Relaxed surfaces of Ni3Sn (P63/mmc)

Miller indices refer to the conventional cell with roughly a = 5.2 Å, c = 4.2 Å. A slab's termination, or an adsorbate's site, needn't be the most stable one. Unless it was free, the lattice is the bulk crystal's, which may come from another functional.

A (10-10) slab with H added as an adsorbate (HNi24Sn8), relaxed in RPBE with the first 16 atoms held:
33
Lattice="4.2945 5.3616 0 -4.2945 5.3616 0 0 0 22.0188" pbc="T T F"
Sn 1.074 2.681 5.844
Sn 1.074 8.042 5.844
Ni -3.221 5.362 6.163
Ni 1.074 5.362 6.163
Ni -1.074 4.094 6.683
Ni 3.221 4.094 6.683
Ni -1.074 6.629 6.683
Ni 3.221 6.629 6.683
Ni -3.221 4.045 8.22
Ni 1.074 4.045 8.22
Ni -3.221 6.678 8.22
Ni 1.074 6.678 8.22
Ni -1.074 5.362 8.915
Ni 3.221 5.362 8.915
Sn -1.074 2.681 8.965
Sn -1.074 8.042 8.965
Ni 1.074 2.68 10.606
Sn -3.222 5.365 10.554
Sn 1.072 5.357 10.554
Ni 1.074 8.042 10.595
Ni -1.075 1.369 11.304
Ni -1.075 3.991 11.304
Ni -1.079 6.727 11.306
Ni -1.079 9.357 11.306
Ni 1.087 6.77 12.82
Ni 1.087 9.313 12.82
Ni 1.089 1.396 12.881
Ni 1.089 3.965 12.881
Ni -1.075 2.68 13.407
Ni -1.031 8.042 13.374
Sn -1.069 5.368 13.68
Sn 3.226 5.354 13.68
H 0.568 2.68 13.862

A (10-10) slab with H added as an adsorbate (HNi24Sn8), relaxed in RPBE with the first 16 atoms held:
33
Lattice="4.2945 5.3616 0 -4.2945 5.3616 0 0 0 22.0188" pbc="T T F"
Sn 1.074 2.681 5.844
Sn 1.074 8.042 5.844
Ni -3.221 5.362 6.163
Ni 1.074 5.362 6.163
Ni -1.074 4.094 6.683
Ni 3.221 4.094 6.683
Ni -1.074 6.629 6.683
Ni 3.221 6.629 6.683
Ni -3.221 4.045 8.22
Ni 1.074 4.045 8.22
Ni -3.221 6.678 8.22
Ni 1.074 6.678 8.22
Ni -1.074 5.362 8.915
Ni 3.221 5.362 8.915
Sn -1.074 2.681 8.965
Sn -1.074 8.042 8.965
Ni 1.074 2.681 10.606
Sn -3.221 5.363 10.551
Sn 1.074 5.361 10.551
Ni 1.074 8.042 10.591
Ni -1.073 1.37 11.309
Ni -1.074 3.992 11.309
Ni -1.074 6.732 11.309
Ni -1.074 9.354 11.309
Ni 1.074 6.781 12.823
Ni 1.074 9.303 12.822
Ni 1.074 1.379 12.875
Ni 1.074 3.984 12.875
Ni -1.06 2.681 13.402
Ni -1.087 8.043 13.402
Sn -1.074 5.362 13.682
Sn 3.221 5.362 13.682
H 1.074 2.681 13.883

A (10-10) slab with H added as an adsorbate (HNi24Sn8), relaxed in RPBE with the first 16 atoms held:
33
Lattice="4.2945 5.3616 0 -4.2945 5.3616 0 0 0 22.0188" pbc="T T F"
Sn 1.074 2.681 5.844
Sn 1.074 8.042 5.844
Ni -3.221 5.362 6.163
Ni 1.074 5.362 6.163
Ni -1.074 4.094 6.683
Ni 3.221 4.094 6.683
Ni -1.074 6.629 6.683
Ni 3.221 6.629 6.683
Ni -3.221 4.045 8.22
Ni 1.074 4.045 8.22
Ni -3.221 6.678 8.22
Ni 1.074 6.678 8.22
Ni -1.074 5.362 8.915
Ni 3.221 5.362 8.915
Sn -1.074 2.681 8.965
Sn -1.074 8.042 8.965
Ni 1.079 2.68 10.605
Sn -3.221 5.361 10.56
Sn 1.073 5.361 10.56
Ni 1.069 8.042 10.605
Ni -1.074 1.364 11.294
Ni -1.074 3.996 11.294
Ni -1.074 6.742 11.308
Ni -1.074 9.342 11.306
Ni 1.065 1.411 12.836
Ni 1.065 3.948 12.834
Ni 1.082 6.773 12.836
Ni 1.082 9.309 12.834
Ni -1.074 2.679 13.354
Ni -1.074 8.042 13.457
Sn 3.221 5.345 13.677
Sn -1.074 5.374 13.677
H -1.074 8.057 14.947

A (10-10) slab with S added as an adsorbate (Ni24SSn8), relaxed in RPBE with the first 16 atoms held:
33
Lattice="4.2945 5.3616 0 -4.2945 5.3616 0 0 0 22.0188" pbc="T T F"
Sn 1.074 2.681 5.844
Sn 1.074 8.042 5.844
Ni -3.221 5.362 6.163
Ni 1.074 5.362 6.163
Ni -1.074 4.094 6.683
Ni 3.221 4.094 6.683
Ni -1.074 6.629 6.683
Ni 3.221 6.629 6.683
Ni -3.221 4.045 8.22
Ni 1.074 4.045 8.22
Ni -3.221 6.678 8.22
Ni 1.074 6.678 8.22
Ni -1.074 5.362 8.915
Ni 3.221 5.362 8.915
Sn -1.074 2.681 8.965
Sn -1.074 8.042 8.965
Sn 1.074 5.343 10.54
Sn -3.221 5.38 10.54
Ni 1.074 2.681 10.612
Ni 1.074 8.042 10.592
Ni -1.075 1.391 11.33
Ni -1.075 3.97 11.33
Ni -1.072 6.753 11.33
Ni -1.072 9.332 11.33
Ni 1.074 1.428 12.848
Ni 1.074 3.933 12.848
Ni 1.074 6.707 12.803
Ni 1.074 9.377 12.803
Ni -1.145 2.681 13.511
Ni -1.002 8.042 13.511
Sn -1.074 5.362 13.676
Sn 3.221 5.362 13.676
S 1.074 8.042 14.517
